Relaxed crystal structures

CdZnS4 (P21/c), relaxed in r2SCAN:
{"group": "P2_1/c", "cell": {"a": 6.134, "b": 6.151, "c": 6.146, "beta": 89.45}, "sites": [["Cd", "2a", 0, 0, 0], ["Zn", "2d", 0.5, 0, 0.5], ["S", "4e", 0.417, 0.3939, 0.3975], ["S", "4e", 0.8877, 0.0875, 0.5919]]}

CdZnSiS4 (I-4), relaxed in r2SCAN:
{"group": "I-4", "cell": {"a": 5.433, "c": 10.269}, "sites": [["Cd", "2a", 0, 0, 0], ["Si", "2b", 0, 0, 0.5], ["Zn", "2c", 0, 0.5, 0.25], ["S", "8g", 0.2893, 0.2759, 0.1296]]}

CdZnSiSe4 (I-4), relaxed in r2SCAN:
{"group": "I-4", "cell": {"a": 5.672, "c": 10.841}, "sites": [["Cd", "2a", 0, 0, 0], ["Si", "2b", 0, 0, 0.5], ["Zn", "2c", 0, 0.5, 0.25], ["Se", "8g", 0.2915, 0.2661, 0.1332]]}

CdZnSiSe4 (I-4), relaxed in HSEsol:
{"group": "I-4", "cell": {"a": 5.596, "c": 10.756}, "sites": [["Cd", "2a", 0, 0, 0], ["Si", "2b", 0, 0, 0.5], ["Zn", "2c", 0, 0.5, 0.25], ["Se", "8g", 0.2937, 0.2623, 0.1341]]}

CdZnS4 (P-4), relaxed in r2SCAN:
{"group": "P-4", "cell": {"a": 5.374, "c": 4.532}, "sites": [["Cd", "1a", 0, 0, 0], ["Zn", "1c", 0.5, 0.5, 0], ["S", "4h", 0.151, 0.3764, 0.285]]}

CdZnSnTe4 (I-4), relaxed in r2SCAN:
{"group": "I-4", "cell": {"a": 6.256, "c": 12.247}, "sites": [["Cd", "2a", 0, 0, 0], ["Sn", "2b", 0, 0, 0.5], ["Zn", "2c", 0, 0.5, 0.25], ["Te", "8g", 0.2668, 0.2431, 0.1421]]}

CdZnHfS4 (Imma), relaxed in r2SCANh:
{"group": "Imma", "cell": {"a": 7.469, "b": 7.408, "c": 10.82}, "sites": [["Zn", "4e", 0, 0.25, 0.1073], ["Cd", "4b", 0, 0, 0.5], ["Hf", "4d", 0.25, 0.25, 0.75], ["S", "8h", 0, 0.9887, 0.2435], ["S", "8i", 0.2537, 0.25, 0.9846]]}

CdZnSiTe2Se2 (C2), relaxed in r2SCAN:
{"group": "I2", "cell": {"a": 5.999, "b": 11.262, "c": 5.865, "beta": 91.75}, "sites": [["Cd", "2a", 0, 0, 0], ["Si", "2a", 0, 0.5019, 0], ["Zn", "2b", 0.5, 0.2361, 0], ["Se", "4c", 0.2768, 0.1273, 0.2835], ["Te", "4c", 0.7076, 0.8587, 0.2526]]}

CdZnSiSe4 (P222), relaxed in r2SCANh:
{"group": "P222", "cell": {"a": 6.051, "b": 5.737, "c": 5.124}, "sites": [["Si", "1a", 0, 0, 0], ["Cd", "1f", 0.5, 0, 0.5], ["Zn", "1g", 0, 0.5, 0.5], ["Se", "4u", 0.2314, 0.2537, 0.2104]]}

CdZnSiTe4 (I-4), relaxed in r2SCANh:
{"group": "I-4", "cell": {"a": 5.954, "c": 12.446}, "sites": [["Zn", "2a", 0, 0, 0], ["Si", "2b", 0, 0, 0.5], ["Cd", "2c", 0, 0.5, 0.25], ["Te", "8g", 0.2888, 0.2356, 0.1231]]}

CdZnSiTe4 (I-4), relaxed in r2SCAN:
{"group": "I-4", "cell": {"a": 6.397, "c": 11.185}, "sites": [["Cd", "2a", 0, 0, 0], ["Zn", "2b", 0, 0, 0.5], ["Si", "2c", 0, 0.5, 0.25], ["Te", "8g", 0.2556, 0.2691, 0.1395]]}

Li4CdZnS4 (P-42m), relaxed in r2SCANh:
{"group": "P-42m", "cell": {"a": 5.588, "c": 5.793}, "sites": [["Cd", "1a", 0, 0, 0], ["Zn", "1d", 0.5, 0.5, 0], ["Li", "1c", 0, 0, 0.5], ["Li", "1b", 0.5, 0.5, 0.5], ["Li", "2f", 0.5, 0, 0.5], ["S", "4n", 0.2603, 0.2603, 0.2569]]}

CdZnGeSe4 (I-4), relaxed in r2SCAN:
{"group": "I-4", "cell": {"a": 5.716, "c": 10.962}, "sites": [["Cd", "2a", 0, 0, 0], ["Ge", "2b", 0, 0, 0.5], ["Zn", "2c", 0, 0.5, 0.25], ["Se", "8g", 0.2851, 0.2589, 0.1368]]}
